Relaxed surfaces of GaB31N32 (P-43m)

Miller indices refer to the conventional cell with roughly a = 7.3 Å. A slab's termination, or an adsorbate's site, needn't be the most stable one. Unless it was free, the lattice is the bulk crystal's, which may come from another functional.

A (110) slab (62 B, 2 Ga and 64 N atoms), relaxed in r2SCAN with the first 64 atoms held:
128
Lattice="7.2812 0 0 0 10.2972 0 0 0 22.9798" pbc="T T F"
N 1.036 0 9.396
B 1.854 1.294 9.534
B 1.854 9.003 9.534
N 4.549 0 9.576
B 5.427 1.328 9.567
N 0.909 2.574 9.572
N 4.53 2.591 9.561
B 1.824 3.859 9.582
B 5.457 3.869 9.572
N 0.912 5.149 9.604
N 4.551 5.149 9.574
B 1.824 6.438 9.582
B 5.457 6.428 9.572
N 0.909 7.723 9.572
N 4.53 7.707 9.561
B 5.427 8.97 9.567
Ga 0 0 10.861
B 3.641 0 10.861
N 2.732 1.285 10.861
N 6.246 1.465 10.861
B 3.633 2.58 10.861
B 7.258 2.622 10.861
N 2.73 3.861 10.861
N 6.369 3.891 10.861
B 0 5.149 10.861
B 3.641 5.149 10.861
N 2.73 6.436 10.861
N 6.369 6.406 10.861
B 3.633 7.717 10.861
B 7.258 7.675 10.861
N 6.246 8.832 10.861
N 2.732 9.012 10.861
N 4.549 0 12.147
B 1.824 3.859 12.141
N 0.912 5.149 12.119
N 4.551 5.149 12.149
B 1.824 6.438 12.141
B 1.854 1.294 12.189
B 5.427 1.328 12.156
N 0.909 2.574 12.15
N 4.53 2.591 12.162
B 5.457 3.869 12.151
B 5.457 6.428 12.151
N 0.909 7.723 12.15
N 4.53 7.707 12.162
B 1.854 9.003 12.189
B 5.427 8.97 12.156
N 1.036 0 12.326
B 3.648 0 13.441
N 6.372 1.289 13.436
B 0 2.574 13.435
B 3.641 2.574 13.435
N 2.751 3.848 13.419
N 6.372 3.86 13.435
B 0.023 5.149 13.388
B 3.648 5.149 13.43
N 2.751 6.449 13.419
N 6.372 6.438 13.435
B 0 7.723 13.435
B 3.641 7.723 13.435
N 6.372 9.008 13.436
B 0.023 0 13.483
N 2.751 1.301 13.452
N 2.751 8.997 13.452
N 1.006 0 6.944
N 4.638 0 7.022
N 0.979 2.578 7.024
N 4.636 2.582 7.023
N 0.967 5.149 7.04
N 4.624 5.149 7.034
N 0.979 7.719 7.024
N 4.636 7.716 7.023
B 1.656 1.291 7.194
B 5.293 1.292 7.23
B 1.633 3.866 7.238
B 5.291 3.866 7.237
B 1.633 6.431 7.238
B 5.291 6.432 7.237
B 1.656 9.006 7.194
B 5.293 9.006 7.23
B 0.032 0 8.173
B 3.651 0 8.217
N 2.779 1.303 8.223
B 0.003 2.577 8.236
B 3.64 2.589 8.218
B 3.635 5.149 8.235
B 0.003 7.72 8.236
B 3.64 7.708 8.218
N 2.779 8.994 8.223
N 6.41 1.289 8.251
N 2.751 3.867 8.254
N 6.399 3.863 8.267
B 0 5.149 8.255
N 2.751 6.43 8.254
N 6.399 6.434 8.267
N 6.41 9.008 8.251
N 1.007 5.149 14.622
N 4.562 0 14.739
N 4.561 2.57 14.737
B 1.827 3.866 14.716
B 1.827 6.432 14.716
N 4.561 7.728 14.737
N 0.954 0 14.795
B 1.822 1.293 14.786
B 5.444 1.277 14.763
N 0.921 2.57 14.754
B 5.466 3.841 14.792
N 4.593 5.149 14.774
B 5.466 6.456 14.792
N 0.921 7.727 14.754
B 1.822 9.004 14.786
B 5.444 9.02 14.763
B 3.46 0 15.779
B 7.104 0 15.769
B 7.063 2.49 15.788
B 3.459 2.574 15.772
B 3.456 5.149 15.764
B 3.459 7.723 15.772
B 7.063 7.808 15.788
N 6.418 1.23 15.965
N 2.805 1.291 15.998
N 2.781 3.868 15.974
N 2.781 6.429 15.974
N 2.805 9.006 15.998
N 6.418 9.067 15.965
N 6.292 3.643 16.096
N 6.292 6.654 16.096
Ga 7.273 5.149 16.22

A (110) slab (62 B, 2 Ga and 64 N atoms), relaxed in r2SCAN with the first 64 atoms held:
128
Lattice="7.2812 0 0 0 10.2972 0 0 0 23.1753" pbc="T T F"
Ga 0 0 9.592
B 3.641 0 9.592
N 2.732 1.285 9.592
N 6.246 1.465 9.592
B 3.633 2.58 9.592
B 7.258 2.622 9.592
N 2.73 3.861 9.592
N 6.369 3.891 9.592
B 0 5.149 9.592
B 3.641 5.149 9.592
N 2.73 6.436 9.592
N 6.369 6.406 9.592
B 3.633 7.717 9.592
B 7.258 7.675 9.592
N 6.246 8.832 9.592
N 2.732 9.012 9.592
N 0.912 5.149 10.849
N 4.549 0 10.877
B 1.854 1.294 10.92
B 5.427 1.328 10.887
N 0.909 2.574 10.881
N 4.53 2.591 10.893
B 1.824 3.859 10.871
B 5.457 3.869 10.882
N 4.551 5.149 10.88
B 1.824 6.438 10.871
B 5.457 6.428 10.882
N 0.909 7.723 10.881
N 4.53 7.707 10.893
B 1.854 9.003 10.92
B 5.427 8.97 10.887
N 1.036 0 11.057
N 2.751 3.848 12.15
B 0.023 5.149 12.119
N 2.751 6.449 12.15
B 0.023 0 12.214
B 3.648 0 12.172
N 2.751 1.301 12.183
N 6.372 1.289 12.166
B 0 2.574 12.166
B 3.641 2.574 12.166
N 6.372 3.86 12.166
B 3.648 5.149 12.161
N 6.372 6.438 12.166
B 0 7.723 12.166
B 3.641 7.723 12.166
N 2.751 8.997 12.183
N 6.372 9.008 12.166
N 1.036 5.149 13.276
N 4.53 2.558 13.44
B 5.427 3.821 13.446
B 1.854 3.854 13.413
B 1.854 6.443 13.413
B 5.427 6.476 13.446
N 4.53 7.739 13.44
N 0.912 0 13.483
N 4.551 0 13.453
B 1.824 1.29 13.461
B 5.457 1.279 13.451
N 0.909 2.574 13.452
N 4.549 5.149 13.455
N 0.909 7.723 13.452
B 1.824 9.008 13.461
B 5.457 9.018 13.451
N 2.86 1.306 6.995
N 2.785 3.871 7.031
N 2.785 6.426 7.031
N 2.86 8.991 6.995
N 6.418 1.294 7.061
N 6.428 3.865 7.052
N 6.428 6.432 7.052
N 6.418 9.003 7.061
B 3.497 0 7.228
B 7.099 0 7.188
B 3.471 2.6 7.23
B 3.446 5.149 7.247
B 3.471 7.697 7.23
B 7.089 2.579 7.25
B 7.095 5.149 7.255
B 7.089 7.718 7.25
N 1.048 0 8.028
B 1.854 1.298 8.171
B 1.815 3.865 8.246
B 1.815 6.433 8.246
B 1.854 8.999 8.171
N 4.575 0 8.287
B 5.419 1.33 8.251
N 0.937 2.573 8.254
N 4.549 2.603 8.267
B 5.446 3.874 8.256
N 0.932 5.149 8.268
N 4.563 5.149 8.276
B 5.446 6.423 8.256
N 0.937 7.724 8.254
N 4.549 7.694 8.267
B 5.419 8.967 8.251
N 2.76 3.859 14.742
N 2.76 6.439 14.742
B 3.622 0 14.783
B 7.271 0 14.814
N 2.742 1.281 14.761
N 6.385 1.262 14.788
B 7.261 2.528 14.802
B 3.618 2.558 14.772
N 6.283 3.698 14.783
B 3.641 5.149 14.765
N 6.283 6.599 14.783
B 3.618 7.739 14.772
B 7.261 7.77 14.802
N 2.742 9.016 14.761
N 6.385 9.035 14.788
Ga 0.071 5.149 14.933
B 1.637 1.285 15.803
B 5.245 1.277 15.801
B 5.204 3.814 15.807
B 5.204 6.483 15.807
B 1.637 9.013 15.803
B 5.245 9.021 15.801
B 1.758 3.844 15.887
B 1.758 6.453 15.887
N 0.978 0 16.019
N 4.587 0 16
N 4.541 2.541 16.029
N 0.993 2.579 16.012
N 4.607 5.149 15.994
N 0.993 7.718 16.012
N 4.541 7.756 16.029
N 1.297 5.149 16.355
